Relaxed structures from a DFT study of the reaction HfCl4 → HfCl3* + Cl* (dissociative adsorption) on monolayer h-BN

They can include metastable forms, forms that only their symmetry keeps from distorting, and reference structures, such as a clean host or a free molecule. Many lattices were held, and may come from another functional. Learned potentials proposed many of the starting structures, and made any amorphous part.

A slab (25 B and 25 N atoms), relaxed in r2SCAN+rVV10 with the first atom held:
50
Lattice="12.5026 0 0 -6.2513 10.8276 0 0 0 20" pbc="T T F"
B 0 1.444 6.028
N 1.25 0.722 6.031
N 3.751 0.722 6.02
N 6.251 0.722 6.006
N 8.752 0.722 6.009
N 11.252 0.722 6.026
B 2.501 1.444 6.025
B 5.001 1.444 6.011
B 7.502 1.444 6.005
B 10.002 1.444 6.016
N 0 2.887 6.023
N 2.501 2.887 6.02
N 5.001 2.887 6.007
N 7.502 2.887 6.003
N 10.002 2.887 6.013
B -1.25 3.609 6.015
B 1.25 3.609 6.018
B 3.751 3.609 6.011
B 6.251 3.609 6.003
B 8.752 3.609 6.007
N -1.25 5.053 6.007
N 1.25 5.053 6.008
N 3.751 5.053 6.005
N 6.251 5.053 6.002
N 8.752 5.053 6.004
B -2.501 5.775 6.005
B 0 5.775 6.005
B 2.5 5.775 6.005
B 5.001 5.775 6.004
B 7.502 5.775 6.004
N -2.5 7.218 6.007
N 0 7.218 6.003
N 2.5 7.218 6.003
N 5.001 7.218 6.007
N 7.502 7.218 6.009
B -3.751 7.94 6.013
B -1.25 7.94 6.006
B 1.25 7.94 6.003
B 3.751 7.94 6.008
B 6.251 7.94 6.014
N -3.751 9.384 6.022
N -1.25 9.384 6.009
N 1.25 9.384 6.004
N 3.751 9.384 6.013
N 6.251 9.384 6.024
B -5.001 10.106 6.027
B -2.5 10.106 6.018
B 0 10.106 6.006
B 2.5 10.106 6.009
B 5.001 10.106 6.022

A slab (25 B, 4 Cl, 1 Hf and 25 N atoms), relaxed in r2SCAN+rVV10 with the first atom held:
55
Lattice="12.5026 0 0 -6.2513 10.8276 0 0 0 20" pbc="T T F"
B 0 1.444 6.028
N 1.25 0.722 6.048
N 3.751 0.722 6.046
N 6.252 0.722 6.037
N 8.752 0.722 6.039
N 11.252 0.722 6.047
B 2.5 1.444 6.042
B 5.001 1.444 6.032
B 7.501 1.444 6.018
B 10.002 1.443 6.038
N 0.001 2.887 5.992
N 2.501 2.887 6.035
N 5.001 2.887 6.018
N 7.501 2.887 5.981
N 10.002 2.888 6.026
B -1.248 3.609 6.004
B 1.25 3.609 6.02
B 3.751 3.609 6.031
B 6.251 3.609 6
B 8.75 3.609 5.993
N -1.25 5.053 6.007
N 1.25 5.053 6.036
N 3.751 5.053 6.038
N 6.252 5.053 6.01
N 8.752 5.052 5.99
B -2.5 5.775 6.003
B 0.001 5.775 6.03
B 2.501 5.775 6.047
B 5.001 5.775 6.034
B 7.501 5.775 6.008
N -2.5 7.218 6.015
N 0 7.218 6.046
N 7.502 7.218 6.028
B -3.75 7.94 6.032
B -1.25 7.94 6.039
B 6.251 7.94 6.048
N 2.501 7.218 6.06
N 5.001 7.218 6.05
B 1.25 7.94 6.058
B 3.751 7.94 6.061
N -3.751 9.384 6.05
N -1.25 9.384 6.052
N 1.25 9.384 6.061
N 3.751 9.384 6.066
N 6.251 9.384 6.058
B -5.001 10.106 6.054
B -2.5 10.106 6.05
B 0 10.106 6.053
B 2.501 10.106 6.058
B 5.001 10.106 6.058
Cl -0.597 2.699 9.345
Cl 8.122 2.507 9.354
Cl -2.639 5.878 9.357
Hf 9.961 3.691 10.074
Cl 9.963 3.681 12.372

A slab (25 B, 4 Cl, 1 Hf and 25 N atoms), relaxed in r2SCAN+rVV10 with the first atom held:
55
Lattice="12.5026 0 0 -6.2513 10.8276 0 0 0 20" pbc="T T F"
B 0 1.444 6.028
N 3.781 0.742 5.891
N 6.279 0.744 5.944
N 11.287 0.743 5.899
N 1.282 5.074 5.936
N -1.222 9.405 5.936
N 1.282 9.406 5.936
B 0.032 10.131 5.932
N 8.785 0.746 6.017
B 2.565 1.447 6.025
B 5.044 1.467 5.962
B 7.532 1.485 6.046
B 10.025 1.483 6.029
B 1.285 3.664 6.043
B 0.016 5.798 6.016
B 2.539 5.802 5.994
N -2.47 7.241 6.02
N 0.03 7.238 5.972
N 2.534 7.238 5.975
N 5.034 7.239 6.036
B -3.72 7.951 6.041
B -1.225 7.958 5.979
B 1.28 7.964 5.954
B 3.787 7.961 5.995
B 6.288 7.952 6.048
N -3.72 9.408 6.032
N 3.786 9.406 5.96
N 6.285 9.408 6.039
B -2.466 10.118 5.951
B 2.531 10.138 5.966
B 5.03 10.122 5.964
N 5.027 2.906 6.05
B 3.811 3.641 6.116
B 6.303 3.624 6.121
N -1.215 5.072 6.138
N 3.782 5.072 6.076
N 6.283 5.073 6.147
B -2.49 5.79 6.122
B 5.049 5.793 6.089
B 7.549 5.787 6.141
N 7.533 7.242 6.066
B -4.968 10.097 6.099
N 1.284 0.753 6.195
N 0.053 2.896 6.232
N 2.523 2.9 6.196
N 7.521 2.9 6.151
N 10.052 2.897 6.166
B -1.254 3.636 6.19
N 8.785 5.086 6.193
B 8.777 3.624 6.563
Hf 1.234 2.178 8.286
Cl 8.805 3.574 8.579
Cl -0.539 1.056 9.204
Cl 3.108 1.148 9.152
Cl 1.24 4.278 9.225

A slab (25 B, 4 Cl, 1 Hf and 25 N atoms), relaxed in r2SCAN+rVV10 with the first atom held:
55
Lattice="12.5026 0 0 -6.2513 10.8276 0 0 0 20" pbc="T T F"
B 0 1.444 6.028
N 1.249 0.724 6
N 3.75 0.725 6.044
N 8.751 0.725 6.045
N 11.252 0.725 6.037
B 2.499 1.446 6.028
B 7.501 1.447 6.047
B 10.001 1.447 6.029
N 2.499 2.89 6.037
N 7.501 2.89 6.043
N 10.001 2.89 6.001
B -1.254 3.612 6.03
B 1.251 3.614 6.029
B 3.75 3.612 6.045
B 8.751 3.612 6.029
N -1.251 5.055 6.038
N 1.25 5.056 6.001
N 3.75 5.056 6.044
N 8.751 5.055 6.044
B -2.501 5.777 6.046
B 0 5.777 6.029
B 2.5 5.777 6.028
N -0.001 7.221 6.045
N 2.5 7.221 6.043
B 1.25 7.943 6.047
N -3.752 9.386 6.042
N 6.251 9.387 6.043
B -5.002 10.108 6.027
B -2.501 10.108 6.047
B 5.001 10.108 6.044
N 6.251 0.724 6.054
B 5 1.446 6.052
N -0.001 2.89 6.056
N 5 2.89 6.052
B 6.251 3.612 6.051
N 6.251 5.055 6.053
B 5 5.777 6.052
B 7.501 5.777 6.052
N -2.501 7.221 6.052
N 5 7.221 6.053
N 7.501 7.221 6.053
B -3.752 7.943 6.05
B -1.251 7.943 6.052
B 3.75 7.943 6.051
B 6.251 7.943 6.051
N -1.251 9.386 6.054
N 1.25 9.386 6.054
N 3.75 9.387 6.052
B -0.001 10.108 6.055
B 2.5 10.109 6.052
Cl 1.106 1.022 9.378
Cl 10.335 2.928 9.378
Cl 1.117 4.812 9.381
Hf 0.019 2.92 10.1
Cl 0.015 2.913 12.399

A slab (25 B, 4 Cl, 1 Hf and 25 N atoms), relaxed in r2SCAN+rVV10 with the first atom held:
55
Lattice="12.5026 0 0 -6.2513 10.8276 0 0 0 20" pbc="T T F"
B 0 1.444 6.028
N 1.25 0.724 6.024
N 8.751 0.725 6.035
N 11.252 0.725 6.019
B 2.5 1.446 6.039
B 7.501 1.447 6.042
B 10.002 1.446 6.016
N -0.001 2.89 6.043
N 2.5 2.89 6.038
N 7.501 2.891 6.04
N 10.002 2.89 5.998
B -1.253 3.613 6.015
B 1.251 3.613 6.024
B 3.751 3.612 6.044
B 6.251 3.612 6.048
B 8.752 3.612 6.024
N -1.25 5.055 6.022
N 1.25 5.055 5.996
N 3.75 5.055 6.042
N 8.752 5.055 6.036
B -2.501 5.777 6.036
B 0.001 5.777 6.018
B 2.5 5.777 6.025
B 5 5.777 6.05
B 7.501 5.777 6.048
N -2.5 7.221 6.048
N 0 7.221 6.037
N 2.499 7.221 6.039
B -1.25 7.943 6.047
B 1.25 7.943 6.042
B 3.75 7.942 6.047
N -3.752 9.386 6.05
N 1.25 9.387 6.048
N 3.75 9.386 6.045
N 6.25 9.387 6.047
B -5.002 10.108 6.041
B 2.5 10.109 6.043
B 5 10.108 6.038
N 3.75 0.724 6.05
N 6.251 0.725 6.051
B 5 1.446 6.052
N 5.001 2.89 6.051
N 6.251 5.056 6.051
N 5 7.221 6.051
N 7.501 7.221 6.053
B -3.751 7.942 6.051
B 6.251 7.943 6.052
N -1.251 9.387 6.052
B -2.502 10.108 6.051
B 0 10.109 6.051
Cl 0.087 0.965 9.397
Cl 10.067 3.791 9.38
Cl 1.264 4.564 9.401
Hf -0.365 3.104 10.119
Cl -0.383 3.109 12.417

A slab (25 B, 4 Cl, 1 Hf and 25 N atoms), relaxed in r2SCAN+rVV10 with the first atom held:
55
Lattice="12.5026 0 0 -6.2513 10.8276 0 0 0 20" pbc="T T F"
B 0 1.444 6.028
N 1.25 0.725 6.016
N 3.751 0.725 6.037
N 8.752 0.725 6.043
N 11.252 0.725 6.023
B 2.501 1.447 6.021
B 5.001 1.447 6.044
B 7.502 1.447 6.047
B 10.002 1.447 6.029
N 2.5 2.89 6.011
N 5.001 2.89 6.042
N 7.502 2.89 6.045
N 10.002 2.89 6.02
B -1.253 3.613 6.025
B 1.252 3.613 6.02
B 3.751 3.612 6.03
B 6.251 3.612 6.048
B 8.752 3.612 6.036
N -1.25 5.056 6.011
N 1.25 5.056 6.009
N 3.75 5.056 6.039
N 8.752 5.056 6.042
B -2.501 5.778 6.032
B 0 5.778 6.018
B 2.5 5.778 6.03
N -2.501 7.221 6.043
N 0 7.221 6.036
N 2.5 7.221 6.043
B -3.751 7.943 6.049
B -1.25 7.943 6.044
B 1.25 7.943 6.044
N -3.751 9.387 6.045
N -1.25 9.387 6.05
N 3.751 9.387 6.049
N 6.251 9.387 6.046
B -5.001 10.109 6.036
B -2.501 10.109 6.044
B 2.5 10.109 6.049
B 5.001 10.108 6.04
N 6.251 0.725 6.05
N 0 2.89 6.051
N 6.251 5.056 6.053
B 5.001 5.777 6.05
B 7.502 5.777 6.051
N 5.001 7.221 6.054
N 7.502 7.221 6.053
B 3.751 7.943 6.051
B 6.252 7.943 6.053
N 1.25 9.387 6.051
B 0 10.109 6.051
Cl 1.95 4.01 9.348
Cl 0.059 0.722 9.364
Cl -1.838 3.999 9.366
Hf 0.063 2.911 10.079
Cl 0.078 2.914 12.377

A slab (25 B, 4 Cl, 1 Hf and 25 N atoms), relaxed in r2SCAN+rVV10 with the first atom held:
55
Lattice="12.5026 0 0 -6.2513 10.8276 0 0 0 20" pbc="T T F"
B 0 1.444 6.028
N 8.752 5.054 5.942
N 1.25 0.723 6.038
N 3.751 0.723 6.028
N 6.251 0.723 6.012
N 8.752 0.723 6.018
N 11.252 0.722 6.021
B 2.5 1.444 6.035
B 5.001 1.444 6.014
B 7.501 1.444 5.998
B 10.002 1.443 6.017
N 0 2.888 6.029
N 2.5 2.888 6.036
N 5.001 2.888 6.003
N 7.501 2.888 5.962
N 10 2.889 6.014
B -1.249 3.611 6.024
B 1.25 3.61 6.041
B 3.751 3.61 6.025
B 6.251 3.61 5.978
B 8.75 3.611 5.963
N -1.251 5.053 6.027
N 3.751 5.053 6.029
N 6.251 5.054 5.979
B -2.501 5.775 5.993
B -0.001 5.776 6.047
B 2.5 5.775 6.048
B 5.001 5.775 6.012
B 7.502 5.776 5.966
N -2.501 7.219 6.009
N -0.001 7.219 6.049
N 5.001 7.219 6.022
N 7.502 7.219 5.991
B -3.751 7.941 6.006
B -1.251 7.941 6.035
B 3.751 7.941 6.042
B 6.251 7.941 6.016
N -3.751 9.385 6.022
N -1.251 9.385 6.035
N 1.25 9.385 6.046
N 3.75 9.384 6.044
N 6.251 9.384 6.028
B -5.001 10.106 6.031
B -2.501 10.106 6.03
B 0 10.107 6.034
B 2.5 10.106 6.038
B 5.001 10.106 6.033
N 1.25 5.054 6.053
N 2.5 7.219 6.052
B 1.25 7.941 6.053
Cl 7.452 1.811 9.335
Cl 11.227 2.167 9.346
Cl 9.031 5.259 9.32
Hf 9.235 3.083 10.048
Cl 9.238 3.091 12.345

A slab (25 B, 4 Cl, 1 Hf and 25 N atoms), relaxed in r2SCAN+rVV10 with the first atom held:
55
Lattice="12.5026 0 0 -6.2513 10.8276 0 0 0 20" pbc="T T F"
B 0 1.444 6.028
N 3.783 0.744 5.883
N 11.287 0.743 5.91
N 1.283 5.075 5.94
N -1.219 9.407 5.946
B 0.034 10.133 5.945
N 6.281 0.746 5.952
N 8.786 0.747 6.04
B 2.567 1.448 6.016
B 5.046 1.469 5.961
B 10.026 1.485 6.045
B 1.285 3.666 6.042
B 0.018 5.8 6.03
B 2.541 5.803 6.004
N -2.467 7.242 6.045
N 0.032 7.24 5.988
N 2.536 7.24 5.992
B -1.223 7.96 5.997
B 1.282 7.966 5.973
B 3.789 7.963 6.019
N -3.717 9.41 6.043
N 1.284 9.408 5.959
N 3.787 9.407 5.99
B -2.463 10.12 5.955
B 2.533 10.14 5.992
B 5.032 10.123 5.982
B 7.533 1.487 6.062
N 5.03 2.908 6.053
B 3.814 3.643 6.119
B 6.305 3.625 6.136
N 3.784 5.073 6.085
B -2.488 5.792 6.147
B 5.051 5.795 6.11
N 5.037 7.241 6.063
N 7.536 7.244 6.089
B -3.717 7.952 6.062
B 6.29 7.953 6.07
N 6.288 9.409 6.051
B -4.965 10.099 6.103
N 1.287 0.755 6.19
N 0.055 2.897 6.232
N 2.525 2.901 6.191
N 7.523 2.902 6.168
N 10.054 2.899 6.182
B -1.252 3.638 6.201
N -1.213 5.074 6.156
N 6.285 5.075 6.167
N 8.787 5.088 6.22
B 7.552 5.789 6.166
B 8.779 3.625 6.588
Hf 1.262 2.179 8.284
Cl 8.805 3.566 8.598
Cl 3.141 1.153 9.141
Cl -0.497 1.057 9.229
Cl 1.271 4.278 9.224

A slab (25 B, 4 Cl, 1 Hf and 25 N atoms), relaxed in r2SCAN+rVV10 with the first atom held:
55
Lattice="12.5026 0 0 -6.2513 10.8276 0 0 0 20" pbc="T T F"
B 0 1.444 6.028
N 1.249 0.724 6.001
N 11.251 0.725 6.042
B 2.499 1.446 6.033
B 10.001 1.447 6.033
N 2.499 2.891 6.038
N 10 2.89 6.001
B -1.254 3.612 6.027
B 1.251 3.615 6.024
B 8.75 3.612 6.039
N -1.252 5.055 6.039
N 1.249 5.056 5.995
B -0.001 5.777 6.03
B 2.499 5.778 6.035
B -5.003 10.108 6.04
N 3.749 0.725 6.057
N 6.25 0.725 6.074
N 8.751 0.725 6.057
B 5 1.447 6.069
B 7.501 1.446 6.064
N -0.001 2.89 6.051
N 4.999 2.89 6.068
N 7.5 2.89 6.06
B 3.749 3.612 6.055
B 6.25 3.612 6.071
N 3.749 5.055 6.058
N 6.249 5.056 6.079
N 8.75 5.055 6.063
B -2.503 5.777 6.06
B 4.999 5.778 6.074
B 7.5 5.778 6.077
N -2.502 7.221 6.073
N -0.002 7.221 6.055
N 2.499 7.221 6.058
N 5 7.221 6.079
N 7.5 7.222 6.081
B -3.752 7.944 6.075
B -1.252 7.942 6.07
B 1.249 7.943 6.062
B 3.749 7.943 6.071
B 6.25 7.943 6.077
N -3.752 9.387 6.063
N -1.252 9.387 6.075
N 1.249 9.387 6.073
N 3.749 9.386 6.07
N 6.25 9.387 6.062
B -2.502 10.109 6.066
B -0.001 10.109 6.075
B 2.499 10.108 6.068
B 5 10.108 6.058
Cl 10.344 2.915 9.331
Cl 1.136 4.801 9.335
Cl 1.123 1.009 9.356
Hf 0.029 2.913 10.05
Cl 0.015 2.926 12.347

A slab (25 B, 4 Cl, 1 Hf and 25 N atoms), relaxed in r2SCAN+rVV10 with the first atom held:
55
Lattice="12.5026 0 0 -6.2513 10.8276 0 0 0 20" pbc="T T F"
B 0 1.444 6.028
N 1.251 0.725 6.041
N 11.253 0.724 6.002
B 2.502 1.447 6.035
B 10.003 1.446 6.03
N 2.502 2.89 6.006
N 10.004 2.89 6.038
B -1.251 3.614 6.028
B 1.254 3.613 6.029
B 3.752 3.612 6.039
N -1.249 5.056 6.003
N 1.251 5.055 6.038
B -2.499 5.777 6.04
B 0 5.778 6.031
B 5.002 10.108 6.035
N 3.751 0.725 6.058
N 6.253 0.725 6.069
N 8.753 0.725 6.051
B 5.002 1.446 6.061
B 7.503 1.447 6.063
N 0.001 2.89 6.053
N 5.002 2.89 6.057
N 7.503 2.89 6.065
B 6.253 3.612 6.068
B 8.753 3.612 6.055
N 3.752 5.055 6.057
N 6.253 5.056 6.074
N 8.753 5.056 6.059
B 2.502 5.778 6.054
B 5.002 5.777 6.07
B 7.503 5.777 6.072
N -2.499 7.221 6.059
N 0.001 7.221 6.053
N 2.502 7.221 6.062
N 5.002 7.221 6.071
N 7.503 7.221 6.074
B -3.749 7.943 6.07
B -1.249 7.943 6.062
B 1.251 7.943 6.062
B 3.752 7.943 6.064
B 6.253 7.943 6.07
N -3.75 9.387 6.069
N -1.249 9.387 6.071
N 1.251 9.387 6.066
N 3.752 9.386 6.052
N 6.252 9.387 6.056
B -5 10.108 6.058
B -2.5 10.109 6.068
B 0.001 10.109 6.07
B 2.502 10.108 6.057
Cl 11.731 0.881 9.359
Cl 2.184 3.253 9.372
Cl -1.353 4.627 9.367
Hf 0.018 2.919 10.08
Cl 0.015 2.915 12.378

A slab (25 B, 4 Cl, 1 Hf and 25 N atoms), relaxed in r2SCAN+rVV10 with the first atom held:
55
Lattice="12.5026 0 0 -6.2513 10.8276 0 0 0 20" pbc="T T F"
B 0 1.444 6.028
N 1.251 0.725 6.025
N 3.751 0.725 6.046
N 8.752 0.725 6.036
N 11.252 0.725 6.018
B 2.501 1.447 6.03
B 7.502 1.447 6.044
B 10.002 1.447 6.021
N 2.501 2.89 6.018
N 7.502 2.891 6.047
N 10.003 2.89 6.014
B -1.252 3.614 6.022
B 1.253 3.614 6.024
B 3.751 3.612 6.039
B 8.752 3.612 6.036
N -1.25 5.056 6.012
N 1.25 5.056 6.011
N 3.751 5.056 6.049
N 8.753 5.056 6.049
B -2.5 5.778 6.038
B 0 5.778 6.019
B 2.501 5.778 6.036
N 0.001 7.221 6.038
N 2.501 7.221 6.049
B 1.25 7.943 6.046
B -5.001 10.109 6.049
B 2.501 10.109 6.047
B 5.001 10.109 6.041
N 6.252 0.725 6.051
B 5.001 1.447 6.05
N 0 2.89 6.05
N 5.001 2.89 6.051
B 6.252 3.612 6.056
N 6.252 5.056 6.065
B 5.002 5.778 6.063
B 7.502 5.778 6.063
N -2.5 7.221 6.053
N 5.002 7.222 6.066
N 7.502 7.221 6.067
B -3.75 7.943 6.062
B -1.25 7.943 6.051
B 3.751 7.943 6.058
B 6.252 7.943 6.066
N -3.751 9.387 6.059
N -1.25 9.387 6.056
N 1.251 9.387 6.05
N 3.751 9.387 6.051
N 6.252 9.387 6.055
B -2.5 10.108 6.055
B 0 10.109 6.053
Cl -0.056 0.727 9.374
Cl -1.94 4.015 9.361
Cl 1.853 3.999 9.352
Hf -0.046 2.919 10.08
Cl -0.039 2.934 12.378
